Relaxed point defects in Hg2CdTe3 (Cc)

Each is one defect in a periodic cell, named by the atoms that it adds and removes. Nearby atoms may have rearranged, and its site needn't be the most stable one. Unless it was free, the lattice is the bulk crystal's, which may come from another functional.

One interstitial Ar atom (ArCd12Hg24Te36), relaxed in r2SCAN+rVV10 with the lattice free:
73
Lattice="-9.3501 -6.9258 -7.5798 0.0239 -13.8659 -0.0165 13.3508 13.8789 30.2764" pbc="T T T"
Hg -6.582 -10.322 -3.867
Cd -6.694 -5.798 -3.777
Hg -6.477 -14.775 -3.15
Te -3.925 -5.797 -2.892
Te -3.967 -10.401 -2.838
Te -3.747 -15.058 -2.748
Hg -4.022 -5.644 -0.087
Cd -3.967 -14.918 0.029
Hg -3.96 -10.342 0.007
Hg 0.03 -3.435 0.163
Te -5.338 -12.635 0.942
Te -1.281 -10.37 0.887
Te -5.296 -8.014 0.886
Te -1.376 -5.745 0.929
Te -5.363 -3.382 0.914
Te -1.342 -1.129 1.011
Hg -1.239 -10.319 3.712
Cd -1.37 -5.775 3.744
Hg -1.328 -1.096 3.843
Te -2.613 -12.627 4.692
Te -2.648 -8.074 4.72
Te 1.29 -5.619 4.749
Te -2.652 -3.442 4.712
Te 1.374 -10.34 4.771
Te 1.352 -1.157 4.755
Hg -2.632 -12.645 7.519
Cd -2.628 -8.074 7.55
Hg -2.653 -3.44 7.538
Hg 1.312 -10.415 7.575
Hg 1.33 -5.694 7.595
Cd 1.379 -1.117 7.58
Te 0.037 -8.05 8.487
Te 0.007 -3.392 8.526
Te -0.006 1.154 8.548
Hg 0.14 -7.963 11.31
Cd 4.063 -5.737 11.34
Hg 4.056 -1.175 11.279
Hg 4.032 3.481 11.313
Hg 0.063 -3.382 11.352
Cd 0.062 1.141 11.378
Te 2.741 1.145 12.238
Te 2.77 -8.055 12.291
Te 2.715 -3.445 12.298
Cd 2.745 -8.092 15.135
Hg 2.585 -3.461 15.141
Hg 2.804 1.21 15.06
Te 1.329 3.449 15.837
Te 5.319 -3.438 16.001
Te 1.37 -1.084 16.034
Te 1.327 -5.804 16.064
Te 5.419 1.164 16.094
Te 5.386 5.813 16.059
Hg 5.397 -3.428 18.81
Cd 5.414 1.187 18.923
Hg 5.357 5.866 18.873
Te 8.094 -3.413 19.702
Te 4.033 -5.708 19.803
Te 4.042 -1.126 19.785
Te 8.082 1.206 19.835
Te 8.021 5.813 19.876
Te 4.17 3.511 19.962
Hg 7.411 -3.205 22.361
Hg 8.003 1.106 22.643
Cd 8.044 5.873 22.695
Te 6.749 3.521 23.604
Te 6.621 8.131 23.596
Te 6.512 -0.97 23.745
Ar 8.126 -3.302 25.454
Hg 11.19 10.058 26.126
Hg 10.701 5.754 26.445
Cd 10.686 1.176 26.48
Hg 13.347 1.131 30.207
Cd 13.312 5.87 30.171
